Relaxed structures: LaY5Sc2O12

Hydrostatic pressure was applied to LaY5Sc2O12. The atoms and the lattice relaxed at each pressure.

LaY5Sc2O12 (P1), relaxed in r2SCAN (VASP):
20
Lattice="4.7957 2.7739 3.7085 -4.7538 2.7546 3.6688 0.0042 -5.4955 3.664" pbc="T T T"
O -1.126 -1.367 4.408
O 1.888 -0.21 4.475
O -0.703 1.764 4.551
O 1.111 -4.226 4.928
O -4.121 1.232 5.011
O 3.124 2.917 4.966
Y 2.472 -2.396 5.108
Y -3.296 -0.847 5.079
Y 0.895 3.3 5.102
Sc 0.032 0.033 5.553
La -0.876 -3.3 5.924
O -3.204 -2.979 5.913
Y 3.31 0.907 5.969
Y -2.393 2.425 5.979
O 4.165 -1.181 6.077
O -0.989 4.205 6.051
O 0.814 -1.69 6.593
O -1.839 0.236 6.605
O 1.167 1.528 6.623
Sc 0.046 5.492 7.357

LaY5Sc2O12 (P1), relaxed in PBEsol (VASP):
20
Lattice="4.7652 2.7558 3.6845 -4.7237 2.7377 3.6444 0.005 -5.4606 3.6399" pbc="T T T"
O -1.12 -1.364 4.384
O 1.88 -0.212 4.45
O -0.699 1.755 4.523
O 1.105 -4.198 4.897
O 3.104 2.902 4.933
Y -3.273 -0.841 5.047
O -4.097 1.226 4.981
Y 2.457 -2.38 5.076
Y 0.889 3.278 5.069
Sc 0.032 0.032 5.517
La -0.868 -3.28 5.884
O -3.182 -2.96 5.871
Y 3.289 0.902 5.93
Y -2.377 2.41 5.94
O 4.141 -1.173 6.035
O -0.983 4.178 6.01
O 0.808 -1.684 6.547
O -1.831 0.237 6.558
O 1.163 1.521 6.576
Sc 0.048 5.458 7.308

LaY5Sc2O12 (P1), at 3 GPa, relaxed in r2SCAN (VASP):
20
Lattice="4.7698 2.7604 3.6792 -4.726 2.7405 3.6376 0.0046 -5.4661 3.6325" pbc="T T T"
O -1.112 -1.357 4.367
O 1.878 -0.203 4.437
O -0.703 1.751 4.508
O 1.111 -4.202 4.878
O 3.104 2.903 4.92
Y -3.274 -0.841 5.044
O -4.097 1.226 4.97
Y 2.46 -2.381 5.072
Y 0.89 3.28 5.063
Sc 0.034 0.034 5.509
La -0.869 -3.282 5.866
O -3.184 -2.965 5.857
Y 3.291 0.904 5.917
Y -2.378 2.412 5.927
O 4.144 -1.17 6.032
O -0.983 4.181 6.004
O 0.814 -1.677 6.54
O -1.826 0.231 6.553
O 1.155 1.523 6.573
Sc 0.05 5.464 7.296

LaY5Sc2O12 (P1), at 3 GPa, relaxed in PBEsol (VASP):
20
Lattice="4.7393 2.7424 3.6548 -4.696 2.7237 3.6128 0.0055 -5.4314 3.6079" pbc="T T T"
O -1.107 -1.353 4.343
O 1.869 -0.204 4.412
O -0.7 1.742 4.479
O 1.106 -4.174 4.846
O -4.073 1.22 4.94
O 3.083 2.887 4.885
Y 2.446 -2.365 5.04
Y -3.251 -0.834 5.011
Y 0.883 3.258 5.029
Sc 0.033 0.033 5.473
La -0.862 -3.262 5.824
O -3.162 -2.946 5.813
Y 3.27 0.899 5.877
Y -2.363 2.397 5.887
O 4.12 -1.162 5.991
O -0.978 4.155 5.963
O 0.807 -1.671 6.492
O -1.818 0.233 6.505
O 1.151 1.516 6.526
Sc 0.052 5.429 7.247

LaY5Sc2O12 (P1), at 6 GPa, relaxed in r2SCAN (VASP):
20
Lattice="4.7465 2.7487 3.6516 -4.7006 2.7278 3.6081 0.0048 -5.4393 3.6022" pbc="T T T"
O -1.1 -1.347 4.329
O 1.868 -0.196 4.402
O -0.703 1.74 4.467
O 1.112 -4.179 4.83
O -4.075 1.221 4.932
O 3.085 2.891 4.876
Y 2.45 -2.367 5.039
Y -3.253 -0.834 5.011
Y 0.884 3.262 5.027
Sc 0.035 0.035 5.467
La -0.863 -3.266 5.81
O -3.166 -2.952 5.804
Y 3.274 0.901 5.868
Y -2.364 2.401 5.877
O 4.124 -1.159 5.991
O -0.978 4.159 5.961
O 0.813 -1.665 6.489
O -1.814 0.228 6.504
O 1.145 1.519 6.527
Sc 0.055 5.438 7.239

LaY5Sc2O12 (P1), at 6 GPa, relaxed in PBEsol (VASP):
20
Lattice="4.7166 2.7311 3.6271 -4.6705 2.7112 3.5826 0.0058 -5.4051 3.5773" pbc="T T T"
O -1.095 -1.342 4.304
O 1.86 -0.197 4.377
O -0.699 1.73 4.437
O 1.107 -4.151 4.798
O 3.065 2.875 4.841
O -4.05 1.214 4.901
Y 2.436 -2.351 5.006
Y -3.231 -0.827 4.977
Y 0.878 3.24 4.993
Sc 0.035 0.034 5.431
La -0.855 -3.247 5.767
O -3.144 -2.934 5.758
Y 3.253 0.897 5.828
Y -2.349 2.386 5.837
O 4.101 -1.151 5.95
O -0.973 4.133 5.919
O 0.806 -1.66 6.441
O -1.806 0.23 6.456
O 1.141 1.512 6.479
Sc 0.058 5.403 7.188

LaY5Sc2O12 (P1), at 9 GPa, relaxed in r2SCAN (VASP):
20
Lattice="4.7258 2.7387 3.625 -4.6771 2.7163 3.5791 0.005 -5.4153 3.5727" pbc="T T T"
O -1.09 -1.336 4.292
O 1.859 -0.19 4.368
O -0.701 1.73 4.426
O 1.114 -4.158 4.783
O 3.068 2.88 4.833
O -4.054 1.216 4.895
Y 2.441 -2.353 5.007
Y -3.234 -0.828 4.98
Y 0.879 3.246 4.992
Sc 0.037 0.036 5.427
La -0.856 -3.252 5.753
O -3.149 -2.941 5.75
Y 3.258 0.9 5.82
Y -2.351 2.391 5.828
O -0.973 4.14 5.918
O 4.106 -1.148 5.952
O 0.811 -1.654 6.439
O -1.802 0.226 6.456
O 1.136 1.515 6.482
Sc 0.06 5.414 7.183

LaY5Sc2O12 (P1), at 9 GPa, relaxed in PBEsol (VASP):
20
Lattice="4.6967 2.7216 3.6006 -4.647 2.6998 3.553 0.006 -5.3817 3.5474" pbc="T T T"
O -1.085 -1.331 4.266
O 1.852 -0.191 4.343
O -0.697 1.72 4.396
O 1.11 -4.131 4.749
O 3.049 2.864 4.797
Y -3.211 -0.821 4.945
O -4.03 1.21 4.864
Y 2.428 -2.337 4.975
Y 0.873 3.224 4.957
Sc 0.037 0.035 5.391
La -0.849 -3.233 5.708
O -3.127 -2.923 5.702
Y 3.238 0.896 5.779
Y -2.335 2.376 5.788
O 4.084 -1.139 5.911
O -0.967 4.113 5.876
O 0.804 -1.65 6.39
O -1.793 0.229 6.408
O 1.133 1.508 6.434
Sc 0.065 5.38 7.132
